Relaxed point defects in Y3Pa3Si9Ge2 (Pmm2)

Each is one defect in a periodic cell, named by the atoms that it adds and removes. Nearby atoms may have rearranged, and its site needn't be the most stable one. Unless it was free, the lattice is the bulk crystal's, which may come from another functional.

One interstitial He atom (Ge8HePa12Si36Y12), relaxed in r2SCAN with the lattice free:
69
Lattice="7.9915 0 6.9163 0 12.0589 -6.9163 -15.9829 24.1178 -13.8325" pbc="T T T"
Si -12.011 34.163 -17.176
Pa -13.996 28.167 -16.137
Si -12.006 30.164 -14.99
Ge -12.016 25.906 -14.821
Si -12.003 28.14 -13.879
He -10.008 24.123 -13.73
Pa -10.008 30.16 -12.709
Y -13.985 22.097 -12.572
Y -10.008 22.066 -12.547
Y -10.008 26.18 -12.547
Si -12.015 24.123 -11.556
Si -8.002 24.123 -11.556
Si -12.006 20.119 -11.531
Si -8.011 20.119 -11.531
Si -8.011 28.127 -11.531
Si -8.011 30.155 -10.401
Si -8.006 22.104 -10.259
Si -4.018 22.109 -10.319
Si -8.006 26.142 -10.259
Si -4.018 26.137 -10.319
Y -10.008 24.123 -9.29
Y -5.995 24.123 -9.293
Pa -10.008 16.11 -9.227
Pa -6.021 16.108 -9.221
Pa -10.008 20.085 -9.218
Pa -6.004 20.079 -9.221
Si -8.011 18.105 -8.074
Si -4.015 18.082 -8.074
Ge -8.001 13.847 -7.904
Ge -4.024 22.34 -7.904
Ge -4.025 13.736 -7.837
Ge -8 22.451 -7.837
Si -4.021 16.035 -6.984
Si -8.014 16.081 -6.963
Si -4.011 20.106 -6.963
Si -8.004 20.152 -6.984
Pa -6.013 18.094 -5.793
Pa -2.017 18.086 -5.793
Y -6.032 10.038 -5.655
Y -2.017 10.034 -5.666
Y -6.032 14.09 -5.655
Y -2.017 14.094 -5.666
Si -4.022 12.064 -4.709
Si -0.012 12.064 -4.709
Si -4.017 16.07 -4.632
Si -0.017 16.07 -4.632
Si -4.015 18.091 -3.484
Si -0.019 18.091 -3.484
Si -0.016 10.05 -3.403
Si -0.016 14.078 -3.403
Si 3.972 14.083 -3.343
Y -2.017 12.064 -2.431
Y 1.961 12.064 -2.377
Pa -2.017 4.044 -2.302
Pa -2.017 8.018 -2.311
Pa 1.97 8.02 -2.305
Si -0.02 6.023 -1.158
Ge -0.01 10.281 -0.988
Ge -0.009 1.677 -0.921
Ge 3.966 10.392 -0.921
Si -0.013 3.976 -0.068
Si 3.97 8.093 -0.068
Si -0.023 8.047 -0.047
Pa 1.979 6.035 1.123
Y 1.998 2.031 1.261
Si 3.977 4.009 2.302
Si 3.975 8.058 2.285
Si 7.974 8.058 2.285
Si 3.977 6.037 3.432
